Relaxed surfaces of RbSc3S4 (P63/mmc)

Miller indices refer to the conventional cell with roughly a = 3.8 Å, c = 27.2 Å. A slab's termination, or an adsorbate's site, needn't be the most stable one. Unless it was free, the lattice is the bulk crystal's, which may come from another functional.

A (0001) slab (4 Rb, 16 S and 12 Sc atoms), relaxed in r2SCAN:
32
Lattice="3.7616 0 0 0 6.5153 0 0 0 43.0388" pbc="T T F"
Rb 1.881 1.067 8.081
S 1.881 3.265 10.348
S 0 6.512 10.36
Sc 0 2.196 11.702
Sc 1.881 5.409 11.709
S 1.881 1.086 13.245
S 0 4.347 13.248
Sc 1.881 3.264 14.738
Sc 0 6.511 14.749
S 0 2.172 16.21
S 1.881 5.431 16.213
Sc 1.881 1.084 17.715
Sc 0 4.348 17.712
S 0 0.001 19.11
S 1.881 3.257 19.106
Rb 0 2.172 21.518
Rb 1.881 5.43 21.52
S 0 0 23.933
S 1.881 3.258 23.929
Sc 1.881 1.09 25.326
Sc 0 4.342 25.323
S 0 2.173 26.826
S 1.881 5.43 26.829
Sc 0 0.007 28.301
Sc 1.881 3.254 28.29
S 1.881 1.09 29.791
S 0 4.343 29.794
Sc 0 2.151 31.33
Sc 1.881 5.453 31.336
S 0 0.007 32.691
S 1.881 3.255 32.679
Rb 0 4.325 34.958

A (0001) slab (2 Rb, 8 S and 6 Sc atoms), relaxed in r2SCAN with the first 10 atoms held:
16
Lattice="3.7616 0 0 -1.8808 3.2576 0 0 0 40.6279" pbc="T T F"
S 1.881 1.086 13.256
Sc 0 0 14.735
S 0 2.172 16.214
Sc 1.881 1.086 17.715
S 0 0 19.108
Rb 0 2.172 21.519
S 0 0 23.93
Sc 1.881 1.086 25.324
S 0 2.172 26.825
Sc 0 0 28.304
Rb 1.881 1.086 8.042
S 0 0 10.348
Sc 0 2.172 11.77
S 1.881 1.086 29.828
Sc 0 2.172 31.527
S 0 0 32.723
